Relaxed crystal structures

Y11RhF36 (P1), relaxed in PBE0:
{"group": "P1", "cell": {"a": 6.904, "b": 6.851, "c": 13.77, "alpha": 92, "beta": 89.1, "gamma": 120.44}, "sites": [["Rh", "1a", 0.2916, -0.0401, 0.1401], ["Y", "1a", 0.6712, 0.0015, 0.3764], ["Y", "1a", 0.0285, 0.3521, 0.1173], ["Y", "1a", -0.0056, 0.6398, 0.3771], ["Y", "1a", 0.6376, 0.6223, 0.1268], ["Y", "1a", 0.3526, 0.3339, 0.375], ["Y", "1a", 0.3348, -0.0075, 0.625], ["Y", "1a", 0.6987, 0.0223, 0.8774], ["Y", "1a", 0.0037, 0.3537, 0.6205], ["Y", "1a", -0.0127, 0.6597, 0.8828], ["Y", "1a", 0.646, 0.6623, 0.6208], ["Y", "1a", 0.3609, 0.3741, 0.8695], ["F", "1a", 0.0594, 0.0442, 0.1501], ["F", "1a", 0.0069, -0.0095, 0.3653], ["F", "1a", 0.3882, 0.7342, 0.1022], ["F", "1a", 0.6609, 0.3158, 0.4178], ["F", "1a", 0.5653, 0.2521, 0.1185], ["F", "1a", 0.3333, 0.6621, 0.3573], ["F", "1a", 0.037, 0.3435, 0.4515], ["F", "1a", 0.899, 0.5697, 0.0463], ["F", "1a", 0.6488, 0.6823, 0.4531], ["F", "1a", 0.3295, 0.3721, 0.0329], ["F", "1a", 0.3049, 0.9535, 0.4586], ["F", "1a", 0.7706, 0.0599, 0.0366], ["F", "1a", 0.381, 0.0449, 0.2797], ["F", "1a", 0.6759, 0.8899, 0.2298], ["F", "1a", 0.689, 0.5481, 0.2837], ["F", "1a", 0.3168, 0.4156, 0.2176], ["F", "1a", 0.9091, 0.3096, 0.2773], ["F", "1a", 0.055, 0.6797, 0.2024], ["F", "1a", 0.0005, 0.0019, 0.6352], ["F", "1a", 0.0188, 0.0159, 0.8669], ["F", "1a", 0.3297, 0.67, 0.5778], ["F", "1a", 0.6458, 0.3149, 0.9089], ["F", "1a", 0.6587, 0.3351, 0.64], ["F", "1a", 0.3558, 0.7172, 0.8685], ["F", "1a", 0.0455, 0.3812, 0.9386], ["F", "1a", 0.9519, 0.642, 0.5413], ["F", "1a", 0.6732, 0.6933, 0.9542], ["F", "1a", 0.3473, 0.314, 0.5401], ["F", "1a", 0.2328, 0.9246, 0.9977], ["F", "1a", 0.6984, 0.0383, 0.5429], ["F", "1a", 0.3709, 0.1017, 0.7801], ["F", "1a", 0.5956, 0.9081, 0.7153], ["F", "1a", 0.7014, 0.6218, 0.7828], ["F", "1a", 0.3083, 0.4226, 0.7132], ["F", "1a", 0.9051, 0.2961, 0.775], ["F", "1a", 0.0896, 0.6926, 0.7174]]}

Y11PdF36 (P1), relaxed in r2SCAN:
{"group": "P1", "cell": {"a": 6.738, "b": 6.74, "c": 13.935, "alpha": 89.5, "beta": 90.38, "gamma": 119.21}, "sites": [["Pd", "1a", 0.4108, 0.0257, 0.1031], ["Y", "1a", 0.6543, -0.0074, 0.3756], ["Y", "1a", 0.0254, 0.3551, 0.1292], ["Y", "1a", 0.016, 0.6916, 0.3744], ["Y", "1a", 0.6829, 0.6709, 0.1299], ["Y", "1a", 0.3172, 0.3341, 0.3739], ["Y", "1a", 0.344, 0.0052, 0.626], ["Y", "1a", 0.6558, -0.0116, 0.8685], ["Y", "1a", 0, 0.3507, 0.6228], ["Y", "1a", -0.0043, 0.6461, 0.8753], ["Y", "1a", 0.6546, 0.6559, 0.6235], ["Y", "1a", 0.3426, 0.343, 0.8725], ["F", "1a", 0.0026, 0.0053, 0.1271], ["F", "1a", -0.0056, 0.0054, 0.4205], ["F", "1a", 0.3396, 0.6836, 0.0905], ["F", "1a", 0.6685, 0.3441, 0.378], ["F", "1a", 0.6632, 0.327, 0.1648], ["F", "1a", 0.3304, 0.6714, 0.3374], ["F", "1a", 0.0704, 0.4034, 0.4599], ["F", "1a", 0.9203, 0.6087, 0.0363], ["F", "1a", 0.6009, 0.6813, 0.4624], ["F", "1a", 0.378, 0.2965, 0.0402], ["F", "1a", 0.3234, 0.9325, 0.4649], ["F", "1a", 0.7139, 0.0813, 0.0343], ["F", "1a", 0.2875, 0.0313, 0.296], ["F", "1a", 0.5972, 0.9482, 0.2065], ["F", "1a", 0.7416, 0.7302, 0.2913], ["F", "1a", 0.3542, 0.4195, 0.2106], ["F", "1a", 0.9671, 0.2472, 0.2878], ["F", "1a", 0.0193, 0.6341, 0.2141], ["F", "1a", -0.001, 0.0038, 0.6283], ["F", "1a", -0.0001, -0.0051, 0.88], ["F", "1a", 0.3315, 0.6703, 0.5963], ["F", "1a", 0.6642, 0.3246, 0.9023], ["F", "1a", 0.6666, 0.3356, 0.6628], ["F", "1a", 0.3305, 0.6656, 0.8374], ["F", "1a", 0.0855, 0.3839, 0.9622], ["F", "1a", 0.9212, 0.6257, 0.5384], ["F", "1a", 0.6158, 0.6885, 0.9631], ["F", "1a", 0.3751, 0.3042, 0.5378], ["F", "1a", 0.3106, 0.9302, 0.959], ["F", "1a", 0.7006, 0.0854, 0.5372], ["F", "1a", 0.3648, 0.058, 0.7899], ["F", "1a", 0.627, 0.9394, 0.7078], ["F", "1a", 0.6914, 0.638, 0.7921], ["F", "1a", 0.3118, 0.3721, 0.7092], ["F", "1a", 0.9432, 0.3017, 0.7904], ["F", "1a", 0.0557, 0.6891, 0.7105]]}

Y11PtF36 (P1), relaxed in r2SCAN:
{"group": "P1", "cell": {"a": 6.834, "b": 6.768, "c": 13.77, "alpha": 89.08, "beta": 91.22, "gamma": 119.34}, "sites": [["Pt", "1a", 0.3587, -0.0038, 0.1038], ["Y", "1a", 0.6516, -0.0031, 0.3652], ["Y", "1a", -0.0026, 0.3242, 0.1285], ["Y", "1a", -0.0193, 0.6495, 0.3753], ["Y", "1a", 0.7036, 0.6695, 0.1314], ["Y", "1a", 0.3255, 0.3532, 0.3737], ["Y", "1a", 0.3474, 0.0103, 0.623], ["Y", "1a", 0.6597, -0.0168, 0.8719], ["Y", "1a", -0.0125, 0.3421, 0.6272], ["Y", "1a", 0.0024, 0.6436, 0.8732], ["Y", "1a", 0.6542, 0.6542, 0.6259], ["Y", "1a", 0.3472, 0.3409, 0.8746], ["F", "1a", 0.0166, -0.0003, 0.0917], ["F", "1a", -0.0041, 0.0036, 0.3738], ["F", "1a", 0.3371, 0.6951, 0.1287], ["F", "1a", 0.6369, 0.3157, 0.3922], ["F", "1a", 0.7095, 0.358, 0.1664], ["F", "1a", 0.3215, 0.6792, 0.3402], ["F", "1a", 0.078, 0.385, 0.4696], ["F", "1a", 0.9325, 0.6062, 0.0316], ["F", "1a", 0.6184, 0.7118, 0.4665], ["F", "1a", 0.4056, 0.2952, 0.0501], ["F", "1a", 0.286, 0.9329, 0.4577], ["F", "1a", 0.7121, 0.0767, 0.0306], ["F", "1a", 0.3983, 0.0455, 0.2482], ["F", "1a", 0.7379, 0.9814, 0.2088], ["F", "1a", 0.6517, 0.6305, 0.2984], ["F", "1a", 0.2851, 0.3477, 0.2147], ["F", "1a", 0.9577, 0.3345, 0.3006], ["F", "1a", 0.0094, 0.7218, 0.2203], ["F", "1a", 0.0004, 0.0036, 0.6135], ["F", "1a", 0.004, -0.0091, 0.8818], ["F", "1a", 0.3287, 0.6715, 0.6023], ["F", "1a", 0.6675, 0.3243, 0.8987], ["F", "1a", 0.6636, 0.3338, 0.6711], ["F", "1a", 0.3339, 0.6647, 0.8345], ["F", "1a", 0.1134, 0.3948, 0.9689], ["F", "1a", 0.9029, 0.6002, 0.5378], ["F", "1a", 0.5966, 0.6758, 0.9693], ["F", "1a", 0.397, 0.3208, 0.5386], ["F", "1a", 0.3193, 0.9244, 0.9629], ["F", "1a", 0.6827, 0.0907, 0.5353], ["F", "1a", 0.3611, 0.0448, 0.791], ["F", "1a", 0.6507, 0.9534, 0.7069], ["F", "1a", 0.6887, 0.6424, 0.796], ["F", "1a", 0.3036, 0.3569, 0.7106], ["F", "1a", 0.9534, 0.3063, 0.7962], ["F", "1a", 0.0427, 0.6906, 0.7085]]}

Y11NbF36 (P1), relaxed in r2SCAN:
{"group": "P1", "cell": {"a": 6.773, "b": 6.803, "c": 13.797, "alpha": 90.24, "beta": 90.01, "gamma": 120.18}, "sites": [["Nb", "1a", 0.3425, -0.0264, 0.1396], ["Y", "1a", 0.6683, 0.0107, 0.3765], ["Y", "1a", 0.0089, 0.3322, 0.1185], ["Y", "1a", -0.0096, 0.6542, 0.3755], ["Y", "1a", 0.65, 0.6536, 0.1171], ["Y", "1a", 0.347, 0.3436, 0.3753], ["Y", "1a", 0.3398, -0.0068, 0.625], ["Y", "1a", 0.6699, 0.0004, 0.8782], ["Y", "1a", 0.0067, 0.3482, 0.6237], ["Y", "1a", 0.0059, 0.686, 0.8786], ["Y", "1a", 0.6542, 0.6603, 0.6239], ["Y", "1a", 0.3176, 0.3367, 0.876], ["F", "1a", 0.0278, -0.0027, 0.1383], ["F", "1a", 0.0014, 0.0017, 0.3546], ["F", "1a", 0.3263, 0.6791, 0.0839], ["F", "1a", 0.6639, 0.3317, 0.4139], ["F", "1a", 0.64, 0.3052, 0.1296], ["F", "1a", 0.3356, 0.6715, 0.3565], ["F", "1a", 0.0423, 0.3378, 0.4546], ["F", "1a", 0.9304, 0.6334, 0.0388], ["F", "1a", 0.6655, 0.7067, 0.455], ["F", "1a", 0.3253, 0.3364, 0.0389], ["F", "1a", 0.2889, 0.9545, 0.4588], ["F", "1a", 0.7308, 0.0213, 0.0407], ["F", "1a", 0.3901, 0.0769, 0.2863], ["F", "1a", 0.6146, 0.9159, 0.2112], ["F", "1a", 0.6926, 0.6001, 0.2811], ["F", "1a", 0.3057, 0.3968, 0.2153], ["F", "1a", 0.9064, 0.3052, 0.2814], ["F", "1a", 0.0801, 0.6855, 0.2126], ["F", "1a", 0.0019, 0.0012, 0.623], ["F", "1a", 0.0039, 0.0055, 0.915], ["F", "1a", 0.3338, 0.6672, 0.5758], ["F", "1a", 0.6615, 0.3363, 0.872], ["F", "1a", 0.6649, 0.3322, 0.663], ["F", "1a", 0.3301, 0.6789, 0.8556], ["F", "1a", 0.018, 0.3734, 0.951], ["F", "1a", 0.9393, 0.62, 0.5419], ["F", "1a", 0.6243, 0.6608, 0.9496], ["F", "1a", 0.3755, 0.3215, 0.5418], ["F", "1a", 0.3509, 0.9822, 0.9758], ["F", "1a", 0.6828, 0.0578, 0.5417], ["F", "1a", 0.2857, 0.0371, 0.7885], ["F", "1a", 0.5785, 0.9247, 0.7128], ["F", "1a", 0.7627, 0.7248, 0.7805], ["F", "1a", 0.3461, 0.423, 0.7134], ["F", "1a", 0.9606, 0.2403, 0.781], ["F", "1a", 0.0756, 0.6557, 0.7126]]}

Y11TaF36 (C2), relaxed in r2SCAN:
{"group": "C2", "cell": {"a": 11.714, "b": 6.818, "c": 13.792, "beta": 90.51}, "sites": [["Y", "2a", 0, 0, 0], ["Y", "4c", 0.0069, 0.3246, 0.2483], ["Y", "4c", 0.1634, 0.8329, 0.2516], ["Y", "4c", 0.1663, 0.8152, 0.7466], ["Y", "4c", 0.1728, 0.485, 0.0006], ["Y", "4c", 0.1742, 0.4872, 0.5002], ["Ta", "2b", 0, 0.0483, 0.5], ["F", "2a", 0, 0.6568, 0], ["F", "2b", 0, 0.6163, 0.5], ["F", "4c", 0.0024, 0.6555, 0.2867], ["F", "4c", 0.017, 0.94, 0.8338], ["F", "4c", 0.0355, 0.0192, 0.3418], ["F", "4c", 0.0347, 0.287, 0.0845], ["F", "4c", 0.047, 0.3025, 0.5878], ["F", "4c", 0.1288, 0.486, 0.838], ["F", "4c", 0.1396, 0.8744, 0.5804], ["F", "4c", 0.1495, 0.5465, 0.1641], ["F", "4c", 0.1638, 0.4189, 0.3378], ["F", "4c", 0.1656, 0.1554, 0.743], ["F", "4c", 0.1664, 0.1572, 0.9546], ["F", "4c", 0.1674, 0.8907, 0.0841], ["F", "4c", 0.1681, 0.1511, 0.4659], ["F", "4c", 0.1676, 0.1562, 0.2156], ["F", "4c", 0.1932, 0.5303, 0.6653], ["F", "4c", 0.1955, 0.7623, 0.4089], ["F", "4c", 0.1994, 0.7926, 0.9135]]}

Y11AuF36 (P1), relaxed in r2SCAN:
{"group": "P1", "cell": {"a": 6.915, "b": 6.77, "c": 13.761, "alpha": 89.29, "beta": 91.32, "gamma": 119.73}, "sites": [["Au", "1a", 0.3621, -0.0109, 0.1061], ["Y", "1a", 0.6573, -0.0014, 0.3643], ["Y", "1a", -0.0063, 0.3188, 0.125], ["Y", "1a", -0.022, 0.6483, 0.3754], ["Y", "1a", 0.712, 0.6731, 0.1299], ["Y", "1a", 0.325, 0.3575, 0.3734], ["Y", "1a", 0.3446, 0.0097, 0.6231], ["Y", "1a", 0.667, -0.0183, 0.8685], ["Y", "1a", -0.0176, 0.34, 0.6266], ["Y", "1a", 0.0102, 0.6473, 0.8718], ["Y", "1a", 0.6499, 0.6524, 0.625], ["Y", "1a", 0.3501, 0.3429, 0.8734], ["F", "1a", -0.0018, 0.0011, 0.0875], ["F", "1a", -0.0049, 0.0047, 0.3727], ["F", "1a", 0.3409, 0.6919, 0.1316], ["F", "1a", 0.6304, 0.3125, 0.3893], ["F", "1a", 0.712, 0.3591, 0.1646], ["F", "1a", 0.3215, 0.6835, 0.3412], ["F", "1a", 0.0766, 0.384, 0.4696], ["F", "1a", 0.9369, 0.608, 0.03], ["F", "1a", 0.6174, 0.7113, 0.4654], ["F", "1a", 0.4033, 0.2841, 0.0513], ["F", "1a", 0.274, 0.9277, 0.4608], ["F", "1a", 0.7326, 0.1009, 0.0167], ["F", "1a", 0.3993, 0.0465, 0.2476], ["F", "1a", 0.7311, 0.9821, 0.2062], ["F", "1a", 0.6488, 0.632, 0.2965], ["F", "1a", 0.2745, 0.3385, 0.2154], ["F", "1a", 0.955, 0.3364, 0.3004], ["F", "1a", 0.0104, 0.7286, 0.2212], ["F", "1a", -0.003, 0.0017, 0.6137], ["F", "1a", 0.0136, -0.0058, 0.8835], ["F", "1a", 0.3267, 0.6695, 0.6023], ["F", "1a", 0.67, 0.3333, 0.8901], ["F", "1a", 0.6612, 0.334, 0.6716], ["F", "1a", 0.3386, 0.6659, 0.8315], ["F", "1a", 0.1325, 0.4107, 0.969], ["F", "1a", 0.8941, 0.5936, 0.5369], ["F", "1a", 0.5968, 0.6734, 0.9695], ["F", "1a", 0.3965, 0.3205, 0.5377], ["F", "1a", 0.3271, 0.9166, 0.9662], ["F", "1a", 0.6806, 0.0925, 0.532], ["F", "1a", 0.3547, 0.0372, 0.7922], ["F", "1a", 0.6504, 0.9604, 0.7025], ["F", "1a", 0.6974, 0.6605, 0.7937], ["F", "1a", 0.3067, 0.3549, 0.7098], ["F", "1a", 0.9595, 0.305, 0.7959], ["F", "1a", 0.0425, 0.6858, 0.707]]}
